Relaxed surfaces of LuNi3 (Pm-3m)

Miller indices refer to the conventional cell with roughly a = 3.8 Å. A slab's termination, or an adsorbate's site, needn't be the most stable one. Unless it was free, the lattice is the bulk crystal's, which may come from another functional.

A (221) slab (9 Lu and 27 Ni atoms, net moment 6 μB), relaxed in r2SCAN:
36
Lattice="5.3256 0 0 2.6628 7.9884 0 0 0 26.5373" pbc="T T F"
Lu 5.255 7.33 8.028
Ni 2.592 7.23 8.43
Ni 3.842 5.21 8.707
Ni 6.667 5.21 8.706
Ni 5.256 1.553 8.912
Lu 2.592 2.744 9.378
Ni 5.255 3.649 9.665
Ni 1.418 0.332 10.196
Ni 3.765 0.333 10.196
Ni 5.254 6.113 10.614
Lu 2.591 6.189 10.812
Ni 1.369 3.947 11.512
Ni 3.814 3.947 11.512
Lu 5.254 1.772 11.88
Ni 2.591 1.758 12.004
Ni 3.948 7.581 12.658
Ni 6.56 7.581 12.658
Ni 2.591 5.326 13.269
Lu 5.254 5.326 13.269
Ni 1.235 3.07 13.879
Ni 3.948 3.07 13.879
Ni 5.254 0.905 14.533
Lu 2.591 0.89 14.657
Ni 3.814 6.704 15.025
Ni 6.694 6.704 15.025
Lu 2.591 4.463 15.726
Ni 5.254 4.538 15.923
Ni 1.102 2.33 16.341
Ni 4.081 2.33 16.341
Ni 5.255 7.002 16.872
Lu 7.918 7.907 17.16
Ni 2.593 1.109 17.626
Ni 3.842 5.441 17.83
Ni 6.667 5.442 17.832
Ni 2.592 3.421 18.107
Lu 5.255 3.321 18.509

A (210) slab (14 Lu and 42 Ni atoms, net moment 9.3 μB), relaxed in r2SCAN:
56
Lattice="7.5316 0 0 0 8.4205 0 0 0 27.0288" pbc="T T F"
Ni 7.466 2.762 7.875
Lu 3.7 4.909 8.393
Lu 7.465 5.336 8.351
Ni 1.347 0.955 8.492
Ni 6.052 0.955 8.492
Ni 2.521 7.429 9.052
Ni 4.877 7.43 9.052
Ni 1.714 3.37 9.316
Ni 5.685 3.37 9.316
Ni 7.465 7.648 9.432
Lu 3.7 1.546 9.802
Ni 1.778 5.603 10.204
Ni 5.621 5.603 10.204
Lu 7.465 1.76 10.43
Ni 3.699 4.1 10.89
Ni 7.465 4.258 10.968
Ni 1.782 0.07 11.095
Ni 5.617 0.07 11.095
Lu 3.699 6.755 11.641
Ni 1.962 2.528 11.823
Ni 5.437 2.528 11.823
Lu 7.465 6.707 11.892
Ni 3.699 0.862 12.574
Ni 1.847 5.054 12.687
Ni 5.551 5.055 12.687
Ni 7.465 0.778 12.834
Lu 7.465 3.354 13.456
Ni 1.816 7.579 13.514
Ni 5.582 7.578 13.515
Lu 3.699 3.383 13.572
Ni 3.699 5.958 14.194
Ni 1.786 1.682 14.341
Ni 5.613 1.682 14.342
Ni 7.465 5.874 14.455
Lu 3.699 0.029 15.137
Ni 1.671 4.209 15.206
Ni 5.727 4.209 15.206
Lu 7.465 8.402 15.388
Ni 1.851 6.667 15.933
Ni 5.548 6.666 15.934
Ni 3.7 2.478 16.061
Ni 7.465 2.636 16.138
Lu 3.699 4.977 16.599
Ni 1.855 1.133 16.824
Ni 5.544 1.133 16.825
Lu 7.465 5.19 17.226
Ni 3.699 7.509 17.596
Ni 1.919 3.367 17.713
Ni 5.48 3.367 17.713
Ni 1.112 7.727 17.977
Ni 6.287 7.728 17.977
Ni 2.286 5.782 18.537
Ni 5.113 5.782 18.536
Lu 7.466 1.828 18.636
Lu 3.699 1.401 18.677
Ni 3.7 3.974 19.154

A (100) slab (6 Lu and 18 Ni atoms, net moment 4.1 μB), relaxed in r2SCAN with the first 8 atoms held:
24
Lattice="5.3256 0 0 0 5.3256 0 0 0 24.6545" pbc="T T F"
Lu 0 0 11.386
Ni 2.663 0 11.386
Ni 0 2.663 11.386
Lu 2.663 2.663 11.386
Ni 1.331 1.331 13.269
Ni 3.994 1.331 13.269
Ni 1.331 3.994 13.269
Ni 3.994 3.994 13.269
Lu 0 0 7.486
Lu 2.663 2.663 7.486
Ni 2.663 0 8.077
Ni 0 2.663 8.077
Ni 1.332 1.331 9.492
Ni 3.995 1.332 9.492
Ni 1.331 3.994 9.491
Ni 3.994 3.994 9.491
Ni 2.664 0.089 14.963
Ni 0.001 2.574 14.963
Lu 2.662 2.755 15.249
Lu 5.325 5.234 15.249
Ni 1.638 1.049 17.009
Ni 4.301 1.614 17.009
Ni 0.651 3.356 17.104
Ni 3.314 4.633 17.104

A (211) slab (14 Lu and 42 Ni atoms, net moment 9.3 μB), relaxed in r2SCAN with the first 20 atoms held:
56
Lattice="8.4205 0 0 1.6841 8.2504 0 0 0 26.0016" pbc="T T F"
Ni 4.21 1.719 11.463
Ni 2.526 3.781 11.463
Ni 9.263 5.844 11.463
Ni 7.578 7.907 11.463
Ni 0 0 12.232
Lu 6.736 2.063 12.232
Ni 5.052 4.125 12.232
Lu 3.368 6.188 12.232
Ni 2.526 0.344 13.001
Ni 0.842 2.406 13.001
Ni 7.578 4.469 13.001
Ni 5.894 6.532 13.001
Ni 5.052 0.688 13.769
Lu 3.368 2.75 13.769
Ni 1.684 4.813 13.769
Lu 8.421 6.875 13.769
Ni 7.578 1.031 14.538
Ni 5.894 3.094 14.538
Ni 4.21 5.157 14.538
Ni 2.526 7.219 14.538
Lu 0.06 0.049 7.71
Ni 2.386 1.949 8.168
Ni 7.588 4.699 8.402
Ni 6.123 6.5 8.401
Ni 8.511 2.539 8.633
Ni 4.19 7.834 8.631
Lu 5.012 0.787 9.007
Lu 1.768 4.751 9.011
Ni 8.414 6.87 9.209
Ni 3.929 3.21 9.637
Ni 6.324 3.052 9.682
Ni 4.256 5.588 9.677
Ni 7.521 0.86 9.982
Ni 2.348 7.196 9.979
Lu 1.714 1.401 10.596
Lu 6.714 5.48 10.746
Ni 8.531 3.53 10.828
Ni 5.166 7.653 10.823
Ni 1.574 1.283 15.174
Ni 6.623 5.41 15.179
Lu 5.075 7.583 15.256
Lu 8.391 3.412 15.406
Ni 2.584 3.953 16.02
Ni 9.441 5.867 16.022
Ni 3.781 1.76 16.319
Ni 7.533 7.475 16.325
Ni 6.176 1.603 16.365
Ni 3.375 6.193 16.793
Lu 8.336 0.061 16.99
Lu 5.093 4.026 16.994
Ni 1.594 2.274 17.369
Ni 7.598 5.229 17.371
Ni 2.517 0.114 17.599
Ni 5.666 6.563 17.601
Ni 7.719 2.864 17.834
Lu 1.624 4.764 18.292

A (310) slab (18 Lu and 54 Ni atoms, net moment 13.6 μB), relaxed in r2SCAN with the first 28 atoms held:
72
Lattice="7.5316 0 0 0 11.9085 0 0 0 25.9576" pbc="T T F"
Ni 1.883 1.786 11.193
Ni 5.649 1.786 11.193
Ni 1.883 7.74 11.193
Ni 5.649 7.74 11.193
Ni 0 0 11.788
Ni 3.766 0 11.788
Lu 0 5.954 11.788
Lu 3.766 5.954 11.788
Ni 1.883 4.168 12.383
Ni 5.649 4.168 12.383
Ni 1.883 10.122 12.383
Ni 5.649 10.122 12.383
Lu 0 2.382 12.979
Lu 3.766 2.382 12.979
Ni 0 8.336 12.979
Ni 3.766 8.336 12.979
Ni 1.883 0.595 13.574
Ni 5.649 0.595 13.574
Ni 1.883 6.55 13.574
Ni 5.649 6.55 13.574
Ni 0 4.763 14.17
Ni 3.766 4.763 14.17
Lu 0 10.718 14.17
Lu 3.766 10.718 14.17
Ni 1.883 2.977 14.765
Ni 5.649 2.977 14.765
Ni 1.883 8.931 14.765
Ni 5.649 8.931 14.765
Ni 0 9.086 7.76
Ni 3.766 9.086 7.76
Lu 0 4.794 8.184
Lu 3.766 4.794 8.184
Ni 1.883 10.338 8.442
Ni 5.649 10.338 8.442
Ni 1.883 8.033 8.728
Ni 5.649 8.033 8.728
Lu 0 1.114 9.204
Lu 3.766 1.114 9.204
Ni 1.883 3.201 9.268
Ni 5.649 3.201 9.268
Ni 0 7.057 9.411
Ni 3.766 7.057 9.411
Ni 1.883 5.519 9.899
Ni 5.649 5.519 9.899
Lu 0 9.538 10.448
Lu 3.766 9.538 10.448
Ni 1.883 11.503 10.381
Ni 5.649 11.503 10.381
Ni 0 3.564 10.577
Ni 3.766 3.564 10.577
Lu 0 7.13 15.264
Lu 3.766 7.13 15.264
Ni 0 1.17 15.362
Ni 3.766 1.17 15.362
Ni 1.883 5.336 15.94
Ni 5.649 5.336 15.94
Ni 1.883 11.188 16.012
Ni 5.649 11.188 16.012
Ni 0 9.419 16.589
Ni 3.766 9.419 16.589
Ni 1.883 1.546 16.658
Ni 5.649 1.546 16.658
Lu 0 3.578 16.703
Lu 3.766 3.578 16.703
Ni 1.883 7.611 17.088
Ni 5.649 7.611 17.088
Ni 0 6.195 17.603
Ni 3.766 6.195 17.603
Lu 0 11.866 17.829
Lu 3.766 11.866 17.829
Ni 1.883 9.796 17.9
Ni 5.649 9.796 17.9

A (211) slab (7 Lu and 21 Ni atoms, net moment 4.2 μB), relaxed in r2SCAN:
28
Lattice="5.3256 0 0 0 6.5225 0 0 0 26.0016" pbc="T T F"
Ni 0.094 5.862 8.008
Lu 0.096 2.196 8.282
Ni 2.758 2.645 8.939
Ni 1.326 4.381 9.287
Ni 4.191 4.38 9.287
Lu 2.759 0.068 9.537
Ni 0.097 0.096 10.117
Ni 1.344 2.118 10.725
Ni 4.174 2.118 10.725
Ni 2.759 4.386 11.377
Lu 0.096 4.347 11.619
Ni 1.535 6.509 12.133
Ni 3.984 6.51 12.132
Ni 0.096 2.174 13.001
Lu 2.759 2.174 13.001
Ni 1.535 4.362 13.869
Ni 3.984 4.361 13.869
Lu 0.096 0.001 14.383
Ni 2.759 6.485 14.625
Ni 1.344 2.23 15.276
Ni 4.174 2.23 15.277
Ni 0.097 4.253 15.885
Lu 2.759 4.281 16.465
Ni 1.326 6.49 16.715
Ni 4.191 6.491 16.714
Ni 2.758 1.703 17.062
Lu 0.096 2.152 17.719
Ni 0.094 5.008 17.994
